Relaxed surfaces of InLuO3 (Ibca)

Miller indices refer to the conventional cell with roughly a = 10.2 Å, b = 10.2 Å, c = 10.2 Å. A slab's termination, or an adsorbate's site, needn't be the most stable one. Unless it was free, the lattice is the bulk crystal's, which may come from another functional.

A (111) slab with NH3 added as an adsorbate (3 H, 24 In, 24 Lu, 1 N and 72 O atoms), relaxed in r2SCAN with the first 40 atoms held:
124
Lattice="14.5157 0 0 -7.2454 12.587 0 0 0 23.283" pbc="T T F"
O -0.042 2.027 6.439
O 5.481 11.619 6.416
O -5.551 11.562 6.458
O 3.709 1.933 6.789
O 10.996 2.315 6.814
O 7.06 8.495 6.775
O 7.004 2.234 6.858
O -2.04 5.001 6.929
O 9.104 5.122 6.887
O 5.544 5.382 6.86
O 3.874 8.342 6.919
O -1.869 11.822 6.925
In 14.474 0.01 7.18
Lu 9.037 2.981 7.241
Lu 7.419 6.453 7.238
Lu 11.205 0.209 7.337
Lu 1.762 2.796 7.337
In 5.205 3.303 7.263
In 8.74 9.672 7.406
In 7.103 0.168 7.502
In -1.62 3.018 7.491
In 10.86 6.197 7.494
In 3.732 6.363 7.54
Lu 5.45 9.76 7.498
Lu -3.864 12.476 7.486
O -1.989 7.654 7.608
Lu -0.368 6.152 7.712
Lu -1.797 9.78 7.696
O 1.587 7.095 7.804
In 2.149 9.233 7.75
O 0.358 10.333 7.787
O 9.085 0.733 7.991
O 9.303 7.642 8.041
O 3.245 4.347 8.064
O -3.875 10.258 8.24
O 0.327 4.158 8.269
O 3.519 10.855 8.262
O 1.643 1.035 8.475
O 12.821 0.951 8.493
O 7.252 10.754 8.528
O 8.936 3.303 9.345
O 7.145 6.195 9.346
O 5.598 3.165 9.383
O 6.884 0.08 9.634
O 11.025 6.04 9.67
O 3.866 6.595 9.693
O 5.254 9.183 9.749
O -1.941 3.468 9.756
O -0.358 6.446 9.822
O -1.635 9.617 9.839
O -3.349 12.552 9.759
O 1.94 9.182 9.914
In 8.801 1.174 10.16
Lu 3.853 4.373 10.175
Lu 1.747 7.045 10.172
Lu 9.091 7.119 10.176
Lu 0.31 10.634 10.167
In -0.005 4.201 10.375
In 7.242 4.22 10.39
In -2.077 7.538 10.381
In -3.646 10.515 10.408
In 3.617 10.527 10.386
In 2.016 0.917 10.537
Lu 5.378 1.321 10.61
Lu 12.75 1.405 10.58
Lu 10.659 4.066 10.567
In 5.681 7.281 10.612
Lu 6.917 10.414 10.591
O 1.945 4.984 10.948
O 5.29 11.842 10.867
O 0.306 2.07 11.041
O -5.665 11.425 10.985
O 1.966 11.852 11.034
O 10.615 1.851 11.062
O 3.456 2.422 11.127
O 7.594 8.373 11.142
O -3.932 8.457 11.091
O 7.327 2.246 11.437
O 5.54 5.15 11.429
O 8.885 5.268 11.393
O -0.065 10.32 12.231
O 1.593 7.46 12.278
O -0.282 4.464 12.446
O -1.623 7.331 12.447
O 3.688 10.184 12.517
O -3.436 10.771 12.562
O 5.145 0.805 12.745
O 11.232 4.072 12.674
O 5.372 7.721 12.776
O 12.834 1.318 12.914
O 6.855 10.674 13.008
In 5.07 11.797 13.026
In 1.653 5.398 13.125
Lu -5.508 11.284 13.118
In 10.733 2.063 13.228
O 1.862 0.824 13.308
In 3.566 2.223 13.294
Lu 0.191 2.435 13.294
In 7.353 8.306 13.28
Lu -3.432 8.513 13.34
Lu 1.759 11.292 13.275
Lu 3.244 8.246 13.407
In -1.551 11.381 13.392
Lu 7.031 2.001 13.54
In 9.23 5.14 13.515
Lu 5.426 5.468 13.533
In -0.053 8.495 13.47
Lu -1.856 5.391 13.629
O 2.02 3.491 13.849
O 10.579 0.09 13.879
O 8.921 3.062 13.908
O 5.343 3.327 13.886
O 7.443 6.225 13.922
O 9.093 9.212 13.875
O 3.46 6.156 13.959
O 10.751 6.457 14.025
O 0.146 12.545 14.011
O 1.695 9.393 14.324
O -1.748 9.483 14.337
O 0.089 6.462 14.495
N -1.087 3.593 14.994
H 0.369 6.511 15.415
H -1.741 3.025 15.529
H -0.441 3.935 15.703

A (111) slab (24 In, 24 Lu and 72 O atoms), relaxed in r2SCAN with the first 40 atoms held:
120
Lattice="14.5157 0 0 -7.2454 12.587 0 0 0 23.283" pbc="T T F"
O -0.042 2.027 6.439
O 5.481 11.619 6.416
O -5.551 11.562 6.458
O 3.709 1.933 6.789
O 10.996 2.315 6.814
O 7.06 8.495 6.775
O 7.004 2.234 6.858
O -2.04 5.001 6.929
O 9.104 5.122 6.887
O 5.544 5.382 6.86
O 3.874 8.342 6.919
O -1.869 11.822 6.925
In 14.474 0.01 7.18
Lu 9.037 2.981 7.241
Lu 7.419 6.453 7.238
Lu 11.205 0.209 7.337
Lu 1.762 2.796 7.337
In 5.205 3.303 7.263
In 8.74 9.672 7.406
In 7.103 0.168 7.502
In -1.62 3.018 7.491
In 10.86 6.197 7.494
In 3.732 6.363 7.54
Lu 5.45 9.76 7.498
Lu -3.864 12.476 7.486
O -1.989 7.654 7.608
Lu -0.368 6.152 7.712
Lu -1.797 9.78 7.696
O 1.587 7.095 7.804
In 2.149 9.233 7.75
O 0.358 10.333 7.787
O 9.085 0.733 7.991
O 9.303 7.642 8.041
O 3.245 4.347 8.064
O -3.875 10.258 8.24
O 0.327 4.158 8.269
O 3.519 10.855 8.262
O 1.643 1.035 8.475
O 12.821 0.951 8.493
O 7.252 10.754 8.528
O 7.133 6.196 9.345
O 5.589 3.18 9.388
O 8.944 3.3 9.35
O 6.895 0.079 9.639
O 11.01 6.027 9.657
O 3.846 6.59 9.705
O 5.251 9.18 9.75
O -3.322 12.553 9.745
O -1.937 3.473 9.773
O -0.371 6.435 9.825
O -1.634 9.644 9.825
O 1.939 9.181 9.906
In 8.809 1.172 10.162
Lu 3.82 4.379 10.193
Lu 1.738 7.046 10.22
Lu 9.073 7.116 10.173
Lu 0.318 10.626 10.192
In -2.114 7.573 10.263
In -0.021 4.223 10.392
In 7.237 4.224 10.393
In -3.644 10.518 10.392
In 3.615 10.518 10.393
In 2.073 0.876 10.516
Lu 5.401 1.33 10.61
Lu 12.735 1.4 10.565
Lu 10.653 4.068 10.59
In 5.665 7.276 10.622
Lu 6.911 10.408 10.593
O 5.291 11.853 10.881
O 0.329 2.009 10.961
O 1.895 4.974 11.011
O -3.966 8.482 11.034
O -5.653 11.394 10.958
O 1.978 11.854 11.034
O 10.628 1.856 11.078
O 3.464 2.419 11.125
O 7.579 8.367 11.144
O 7.341 2.251 11.438
O 5.529 5.146 11.433
O 8.886 5.268 11.396
O -1.685 7.414 12.303
O 1.655 7.493 12.291
O -0.022 10.28 12.255
O -0.368 4.288 12.515
O 3.71 10.179 12.523
O -3.412 10.777 12.543
O 5.172 0.804 12.74
O 11.229 4.1 12.718
O 5.389 7.714 12.793
O 12.888 1.35 12.979
O 6.872 10.702 12.997
In 5.08 11.8 13.036
Lu 0.327 2.295 13.073
Lu -5.49 11.255 13.088
O 1.947 0.793 13.183
In 10.744 2.083 13.244
In 3.613 2.248 13.289
In 1.579 5.43 13.296
In 7.372 8.278 13.282
Lu -3.422 8.559 13.295
Lu 1.779 11.274 13.288
Lu -1.804 5.652 13.443
Lu 3.269 8.238 13.447
In -1.511 11.363 13.377
Lu 7.055 1.994 13.545
In 9.27 5.143 13.522
Lu 5.437 5.466 13.543
In -0.001 8.437 13.602
O 10.6 0.105 13.865
O 8.931 3.064 13.923
O 5.369 3.324 13.896
O 1.999 3.447 13.852
O 7.471 6.212 13.925
O 9.099 9.212 13.857
O 3.48 6.133 13.972
O -3.749 6.515 13.993
O 0.169 12.54 14.007
O -0.002 6.421 14.343
O -1.736 9.473 14.325
O 1.747 9.414 14.368
